Relaxed structures: P63/mmc Be(0001) on Pm-3m SrZrO3(100)

15 cells of Be(0001) on 4 of SrZrO3(100), with [25-70] along [010]; the film is strained by +3.6% and −0.4% in the plane and +0.0% along its normal. The learned potential PET-MAD placed the film on the substrate, for up to three pairs of terminations. DFT then relaxed up to 6 Å on each side of the interface, with the rest of the substrate held and the rest of the film rigid, and the same atoms of each slab alone.

The interface (Be90O60Sr20Zr20), relaxed in r2SCAN+rVV10:
190
Lattice="8.2797 0 0 0 8.2797 0 0 0 43.2" pbc="T T F"
O 0.002 2.064 6.536
Zr 2.068 2.065 6.523
O 4.141 2.064 6.536
Zr 6.207 2.065 6.523
O 2.075 4.136 6.535
O 6.215 4.136 6.535
O 0.002 6.204 6.536
Zr 2.068 6.205 6.523
O 4.141 6.204 6.536
Zr 6.207 6.205 6.523
O 2.075 8.276 6.535
O 6.215 8.276 6.535
Sr 4.132 4.134 8.356
Sr 8.272 4.134 8.356
Sr 4.132 8.274 8.356
Sr 8.272 8.274 8.356
O 2.075 2.068 8.476
O 6.215 2.068 8.476
O 2.075 6.208 8.476
O 6.215 6.208 8.476
O 0.004 2.07 10.562
Zr 2.071 2.069 10.568
O 4.144 2.07 10.562
Zr 6.21 2.069 10.568
O 2.084 4.139 10.565
O 6.224 4.139 10.565
O 0.004 6.21 10.562
Zr 2.071 6.209 10.568
O 4.144 6.21 10.562
Zr 6.21 6.209 10.568
O 2.084 8.279 10.565
O 6.224 8.279 10.565
Sr 0 0 12.614
Sr 4.14 0 12.614
O 2.07 2.07 12.614
O 6.21 2.07 12.614
Sr 0 4.14 12.614
Sr 4.14 4.14 12.614
O 2.07 6.21 12.614
O 6.21 6.21 12.614
O 2.07 0 14.683
O 6.21 0 14.683
O 0 2.07 14.683
Zr 2.07 2.07 14.683
O 4.14 2.07 14.683
Zr 6.21 2.07 14.683
O 2.07 4.14 14.683
O 6.21 4.14 14.683
O 0 6.21 14.683
Zr 2.07 6.21 14.683
O 4.14 6.21 14.683
Zr 6.21 6.21 14.683
Sr 0 0 16.753
Sr 4.14 0 16.753
O 2.07 2.07 16.753
O 6.21 2.07 16.753
Sr 0 4.14 16.753
Sr 4.14 4.14 16.753
O 2.07 6.21 16.753
O 6.21 6.21 16.753
O 2.07 0 18.823
O 6.21 0 18.823
O 0 2.07 18.823
Zr 2.07 2.07 18.823
O 4.14 2.07 18.823
Zr 6.21 2.07 18.823
O 2.07 4.14 18.823
O 6.21 4.14 18.823
O 0 6.21 18.823
Zr 2.07 6.21 18.823
O 4.14 6.21 18.823
Zr 6.21 6.21 18.823
Sr 4.143 0.085 20.846
Sr 4.239 4.095 20.837
Sr 8.24 4.253 20.845
Sr 0.076 8.271 20.849
O 2.233 1.836 20.855
O 6.053 2.183 20.901
O 6.264 6.087 20.924
O 1.855 6.337 20.9
O 2.471 4.15 22.65
O 0.012 2.487 22.673
O 6.633 0.022 22.794
O 4.103 6.638 22.819
Zr 2.044 2.064 22.921
Zr 2.05 6.157 22.936
Zr 6.243 2.066 22.961
Zr 6.152 6.232 23.007
O 4.188 1.717 23.079
O 5.831 4.167 23.102
O 8.241 5.864 23.108
O 1.724 8.253 23.136
Sr 0.104 3.992 24.846
Sr 3.891 8.227 24.834
O 2.008 2.386 24.853
Sr 3.972 3.968 24.851
Sr 8.168 8.212 24.87
O 6.635 2.038 25.04
O 2.169 5.873 25.04
O 5.959 6.616 25.086
Be 6.586 2.1 26.598
Be 2.068 5.868 26.604
Be 5.861 6.615 26.647
Be 5.197 0.59 27.697
Be 3.031 1.178 27.707
Be 0.733 1.802 27.698
Be 4.611 2.852 27.702
Be 2.405 3.469 27.703
Be 6.301 4.363 27.653
Be 4.121 5.071 27.725
Be 8.121 6.187 27.662
Be 3.611 7.281 27.721
Be 1.355 7.879 27.687
Be 7.413 0.1 27.756
Be 0.24 3.988 27.769
Be 5.637 1.891 29.44
Be 6.781 5.708 29.401
Be 2.315 6.857 29.448
Be 3.992 0.217 29.513
Be 1.769 0.8 29.491
Be 3.409 2.439 29.492
Be 1.193 3.018 29.502
Be 7.306 3.521 29.514
Be 5.1 4.116 29.495
Be 2.911 4.634 29.547
Be 0.687 5.189 29.52
Be 4.485 6.281 29.509
Be 0.093 7.391 29.499
Be 6.203 8.001 29.51
Be 7.86 1.299 29.556
Be 7.455 0.054 31.319
Be 5.254 0.633 31.306
Be 3.044 1.166 31.286
Be 0.837 1.742 31.308
Be 6.889 2.256 31.262
Be 4.685 2.839 31.292
Be 2.47 3.374 31.307
Be 0.273 3.938 31.31
Be 6.36 4.486 31.3
Be 4.157 5.033 31.316
Be 1.955 5.6 31.263
Be 8.003 6.131 31.303
Be 5.791 6.699 31.254
Be 3.578 7.235 31.308
Be 1.371 7.807 31.293
Be 3.982 0.229 33.093
Be 1.774 0.78 33.093
Be 7.846 1.332 33.093
Be 5.638 1.884 33.093
Be 3.43 2.436 33.093
Be 1.222 2.988 33.093
Be 7.294 3.54 33.093
Be 5.086 4.092 33.093
Be 2.878 4.644 33.093
Be 0.67 5.196 33.093
Be 6.742 5.748 33.093
Be 4.534 6.3 33.093
Be 2.326 6.852 33.093
Be 0.118 7.404 33.093
Be 6.19 7.956 33.093
Be 7.455 0.066 34.878
Be 5.247 0.618 34.878
Be 3.039 1.17 34.878
Be 0.831 1.722 34.878
Be 6.903 2.274 34.878
Be 4.695 2.826 34.878
Be 2.487 3.378 34.878
Be 0.279 3.93 34.878
Be 6.351 4.482 34.878
Be 4.143 5.034 34.878
Be 1.935 5.586 34.878
Be 8.007 6.138 34.878
Be 5.799 6.69 34.878
Be 3.591 7.242 34.878
Be 1.383 7.794 34.878
Be 3.98 0.228 36.699
Be 1.772 0.78 36.699
Be 7.844 1.332 36.699
Be 5.636 1.884 36.699
Be 3.428 2.436 36.699
Be 1.22 2.988 36.699
Be 7.292 3.54 36.699
Be 5.084 4.092 36.699
Be 2.876 4.644 36.699
Be 0.668 5.196 36.699
Be 6.74 5.748 36.699
Be 4.532 6.3 36.699
Be 2.324 6.852 36.699
Be 0.116 7.404 36.699
Be 6.188 7.956 36.699

The strained slab of P63/mmc Be(0001) alone (Be90), relaxed in r2SCAN+rVV10:
90
Lattice="8.2797 0 0 0 8.2797 0 0 0 22.4" pbc="T T F"
Be 7.42 0.111 6.676
Be 5.212 0.663 6.676
Be 3.004 1.215 6.676
Be 0.796 1.767 6.676
Be 6.868 2.319 6.676
Be 4.66 2.871 6.676
Be 2.452 3.423 6.676
Be 0.244 3.975 6.676
Be 6.316 4.527 6.676
Be 4.108 5.079 6.676
Be 1.9 5.631 6.676
Be 7.972 6.183 6.676
Be 5.764 6.735 6.676
Be 3.556 7.287 6.676
Be 1.348 7.839 6.676
Be 3.958 0.261 8.506
Be 1.75 0.813 8.506
Be 7.821 1.365 8.506
Be 5.614 1.917 8.506
Be 3.406 2.469 8.506
Be 1.198 3.021 8.506
Be 7.269 3.573 8.506
Be 5.061 4.125 8.506
Be 2.853 4.677 8.506
Be 0.646 5.229 8.506
Be 6.717 5.781 8.506
Be 4.51 6.333 8.506
Be 2.302 6.885 8.506
Be 0.094 7.437 8.506
Be 6.165 7.989 8.506
Be 7.426 0.103 10.292
Be 5.218 0.655 10.292
Be 3.01 1.207 10.292
Be 0.802 1.759 10.292
Be 6.874 2.311 10.292
Be 4.666 2.863 10.292
Be 2.458 3.415 10.292
Be 0.251 3.967 10.292
Be 6.322 4.519 10.292
Be 4.114 5.071 10.292
Be 1.907 5.623 10.292
Be 7.978 6.175 10.292
Be 5.77 6.727 10.292
Be 3.562 7.279 10.292
Be 1.354 7.831 10.292
Be 3.958 0.259 12.09
Be 1.75 0.811 12.09
Be 7.822 1.363 12.09
Be 5.614 1.915 12.09
Be 3.406 2.467 12.09
Be 1.198 3.019 12.09
Be 7.27 3.571 12.09
Be 5.062 4.123 12.09
Be 2.854 4.675 12.09
Be 0.646 5.227 12.09
Be 6.718 5.779 12.09
Be 4.51 6.331 12.09
Be 2.302 6.883 12.09
Be 0.094 7.435 12.09
Be 6.166 7.987 12.09
Be 7.43 0.097 13.874
Be 5.223 0.649 13.874
Be 3.015 1.201 13.874
Be 0.807 1.753 13.874
Be 6.878 2.305 13.874
Be 4.67 2.857 13.874
Be 2.463 3.409 13.874
Be 0.255 3.961 13.874
Be 6.327 4.513 13.874
Be 4.119 5.064 13.874
Be 1.911 5.616 13.874
Be 7.982 6.168 13.874
Be 5.774 6.721 13.874
Be 3.567 7.272 13.874
Be 1.359 7.824 13.874
Be 3.956 0.259 15.695
Be 1.748 0.811 15.695
Be 7.819 1.363 15.695
Be 5.612 1.915 15.695
Be 3.404 2.467 15.695
Be 1.196 3.019 15.695
Be 7.268 3.571 15.695
Be 5.06 4.123 15.695
Be 2.852 4.675 15.695
Be 0.644 5.227 15.695
Be 6.716 5.779 15.695
Be 4.508 6.33 15.695
Be 2.3 6.883 15.695
Be 0.092 7.434 15.695
Be 6.164 7.986 15.695

The interface (Be90O60Sr20Zr20), relaxed in r2SCAN+rVV10:
190
Lattice="8.2797 0 0 0 8.2797 0 0 0 44.8" pbc="T T F"
O 2.052 2.053 7.269
O 6.191 2.053 7.269
O 2.052 6.193 7.269
O 6.191 6.193 7.269
Sr 0.012 0.011 7.579
Sr 4.152 0.011 7.579
Sr 0.012 4.151 7.579
Sr 4.152 4.151 7.579
Zr 2.069 2.069 9.294
Zr 6.209 2.069 9.294
Zr 2.069 6.209 9.294
Zr 6.209 6.209 9.294
O 4.137 2.063 9.351
O 8.277 2.063 9.351
O 2.067 4.137 9.35
O 6.207 4.137 9.35
O 4.137 6.203 9.351
O 8.277 6.203 9.351
O 2.067 8.277 9.35
O 6.207 8.277 9.35
O 2.069 2.069 11.426
O 6.209 2.069 11.426
O 2.069 6.209 11.426
O 6.209 6.209 11.426
Sr 0 4.137 11.486
Sr 4.14 4.137 11.486
Sr 0 8.277 11.486
Sr 4.14 8.277 11.486
O 2.07 0 13.481
O 6.21 0 13.481
O 0 2.07 13.481
Zr 2.07 2.07 13.481
O 4.14 2.07 13.481
Zr 6.21 2.07 13.481
O 2.07 4.14 13.481
O 6.21 4.14 13.481
O 0 6.21 13.481
Zr 2.07 6.21 13.481
O 4.14 6.21 13.481
Zr 6.21 6.21 13.481
Sr 0 0 15.551
Sr 4.14 0 15.551
O 2.07 2.07 15.551
O 6.21 2.07 15.551
Sr 0 4.14 15.551
Sr 4.14 4.14 15.551
O 2.07 6.21 15.551
O 6.21 6.21 15.551
O 2.07 0 17.621
O 6.21 0 17.621
O 0 2.07 17.621
Zr 2.07 2.07 17.621
O 4.14 2.07 17.621
Zr 6.21 2.07 17.621
O 2.07 4.14 17.621
O 6.21 4.14 17.621
O 0 6.21 17.621
Zr 2.07 6.21 17.621
O 4.14 6.21 17.621
Zr 6.21 6.21 17.621
Sr 0 0 19.691
Sr 4.14 0 19.691
O 2.07 2.07 19.691
O 6.21 2.07 19.691
Sr 0 4.14 19.691
Sr 4.14 4.14 19.691
O 2.07 6.21 19.691
O 6.21 6.21 19.691
O 0.009 1.606 21.609
O 1.628 4.13 21.588
O 5.785 0.015 21.731
Zr 6.233 2.075 21.744
O 6.614 4.144 21.723
O 4.131 5.798 21.685
Zr 2.068 6.185 21.746
Zr 6.203 6.219 21.723
Zr 2.037 2.093 21.759
O 0.001 6.619 21.789
O 4.139 2.463 21.88
O 2.454 8.274 21.899
Sr 8.205 0.009 23.8
O 6.631 2.08 23.803
Sr 8.222 4.237 23.802
Sr 4.194 4.251 23.842
O 2.116 5.787 23.807
O 6.109 6.238 23.758
Sr 4.229 8.192 23.843
O 1.711 2.389 23.859
O 2.035 0.007 25.357
O 4.142 2.073 25.354
O 6.181 4.158 25.539
O 8.271 6.226 25.489
O 6.229 0.039 25.559
O 4.11 6.259 25.614
Zr 2.143 2.003 25.75
Zr 6.177 2.099 25.761
Zr 6.213 6.232 25.795
Zr 2.051 6.261 25.763
O 0.026 2.129 26.289
O 2.051 4.123 26.273
Be 0.068 2.172 27.833
Be 2.009 4.099 27.82
Be 0.746 0.076 28.646
Be 6.78 0.612 28.614
Be 4.609 1.242 28.605
Be 4.098 3.43 28.649
Be 7.872 4.586 28.572
Be 5.743 5.093 28.63
Be 3.563 5.672 28.607
Be 7.365 6.713 28.628
Be 5.17 7.288 28.649
Be 2.934 7.848 28.605
Be 2.347 1.827 28.703
Be 6.263 2.829 28.684
Be 1.348 6.186 28.68
Be 0.679 3.498 30.164
Be 5.586 0.261 30.426
Be 3.369 0.807 30.423
Be 7.243 1.868 30.401
Be 5.045 2.46 30.439
Be 6.706 4.091 30.411
Be 4.483 4.677 30.426
Be 2.308 5.213 30.404
Be 0.087 5.749 30.412
Be 3.917 6.868 30.422
Be 1.716 7.409 30.436
Be 7.778 7.973 30.426
Be 1.205 1.325 30.46
Be 2.85 2.971 30.46
Be 6.147 6.311 30.461
Be 0.777 0.076 32.21
Be 6.85 0.628 32.211
Be 4.651 1.198 32.196
Be 2.442 1.733 32.25
Be 0.234 2.3 32.151
Be 6.305 2.838 32.222
Be 4.099 3.4 32.211
Be 1.876 3.943 32.151
Be 7.96 4.496 32.191
Be 5.758 5.043 32.205
Be 3.549 5.606 32.21
Be 1.339 6.151 32.223
Be 7.413 6.698 32.205
Be 5.204 7.252 32.208
Be 2.978 7.804 32.195
Be 5.597 0.236 33.999
Be 3.389 0.788 33.999
Be 1.181 1.34 33.999
Be 7.253 1.892 33.999
Be 5.045 2.444 33.999
Be 2.837 2.996 33.999
Be 0.629 3.547 33.999
Be 6.701 4.099 33.999
Be 4.493 4.652 33.999
Be 2.285 5.204 33.999
Be 0.077 5.755 33.999
Be 6.149 6.307 33.999
Be 3.941 6.859 33.999
Be 1.733 7.411 33.999
Be 7.805 7.963 33.999
Be 0.79 0.073 35.783
Be 6.862 0.625 35.783
Be 4.654 1.177 35.783
Be 2.446 1.729 35.783
Be 0.238 2.281 35.783
Be 6.31 2.833 35.783
Be 4.102 3.385 35.783
Be 1.894 3.937 35.783
Be 7.966 4.489 35.783
Be 5.758 5.041 35.783
Be 3.55 5.593 35.783
Be 1.342 6.145 35.783
Be 7.414 6.697 35.783
Be 5.206 7.249 35.783
Be 2.998 7.801 35.783
Be 5.595 0.235 37.604
Be 3.387 0.787 37.604
Be 1.179 1.339 37.604
Be 7.251 1.891 37.604
Be 5.043 2.443 37.604
Be 2.835 2.995 37.604
Be 0.627 3.547 37.604
Be 6.699 4.099 37.604
Be 4.491 4.651 37.604
Be 2.283 5.203 37.604
Be 0.075 5.755 37.604
Be 6.147 6.307 37.604
Be 3.939 6.859 37.604
Be 1.731 7.411 37.604
Be 7.803 7.963 37.604
